Relaxed point defects in La2NiO4 (Cmce)

Each is one defect in a periodic cell, named by the atoms that it adds and removes. Nearby atoms may have rearranged, and its site needn't be the most stable one. Unless it was free, the lattice is the bulk crystal's, which may come from another functional.

One O vacancy (La24Ni12O47), relaxed in r2SCAN+U:
83
Lattice="0 0 -11.2172 -8.2125 6.2222 -5.6086 16.425 0 11.2172" pbc="T T T"
O -6.844 6.053 -15.423
Ni -5.469 6.212 -14.018
O -2.752 4.005 -11.497
La -5.464 4.517 -11.273
O -0.036 2.183 -10.925
O -1.279 6.047 -9.867
O -6.844 6.057 -9.815
O -4.071 6.063 -9.798
O -2.725 2.209 -8.683
O 2.774 2.183 -8.704
La 0.004 1.686 -8.484
La -2.706 4.53 -8.355
La 2.743 4.493 -8.327
O 0.099 4.006 -8.195
O 1.366 0.16 -7.009
O 4.099 0.166 -6.993
O -2.722 3.997 -5.929
O 2.759 3.999 -5.901
La -5.482 4.518 -5.692
La 0.008 4.524 -5.718
La 5.472 4.52 -5.677
Ni 5.491 0.001 -5.612
La 8.189 1.718 -5.57
Ni -2.722 6.209 -5.63
Ni 2.743 6.212 -5.602
La 2.742 1.695 -5.525
O 0.012 2.215 -5.334
O 5.499 2.208 -5.3
O -4.096 6.035 -4.214
O 1.369 6.029 -4.206
O 6.833 6.036 -4.198
O -1.354 6.055 -4.234
O 4.092 6.055 -4.178
O -2.762 2.208 -3.112
O 2.726 2.215 -3.078
O 8.236 2.213 -3.111
Ni 8.353 0.006 -2.932
La -0.004 1.695 -2.887
La 5.515 1.693 -2.86
Ni 2.745 0.002 -2.803
La 10.973 1.718 -2.843
Ni -0.005 6.212 -2.811
Ni 5.459 6.21 -2.782
La -2.734 4.52 -2.735
La 2.73 4.524 -2.695
La 8.219 4.518 -2.72
O -0.022 3.999 -2.512
O 5.46 3.997 -2.483
O 10.954 4.027 -2.486
O 6.878 0.13 -1.443
O 9.617 0.15 -1.447
O 1.372 0.16 -1.404
O 4.117 0.159 -1.408
O 12.352 0.161 -1.358
O 8.203 4 -0.286
O 2.639 4.006 -0.218
La -0.005 4.492 -0.085
La 5.444 4.529 -0.057
La 2.734 1.686 0.072
La 8.226 1.688 0.051
La 13.7 1.691 0.091
O 5.463 2.209 0.27
O 10.923 2.201 0.297
O 6.809 6.063 1.385
O 4.017 6.047 1.455
O 8.24 2.201 2.508
La 5.462 1.691 2.714
La 10.937 1.688 2.754
La 8.201 4.517 2.861
O 5.49 4.005 3.084
O 10.959 4 3.091
O 12.284 0.13 4.248
O 6.81 0.161 4.162
O 15.045 0.16 4.214
O 9.545 0.149 4.252
O 8.208 4.027 5.291
Ni 16.417 0.003 5.608
Ni 8.206 6.212 5.605
Ni 10.809 0.005 5.737
La 13.647 1.693 5.665
O 10.927 2.212 5.915
Ni 13.671 0.001 8.417
O 15.063 0.167 9.798
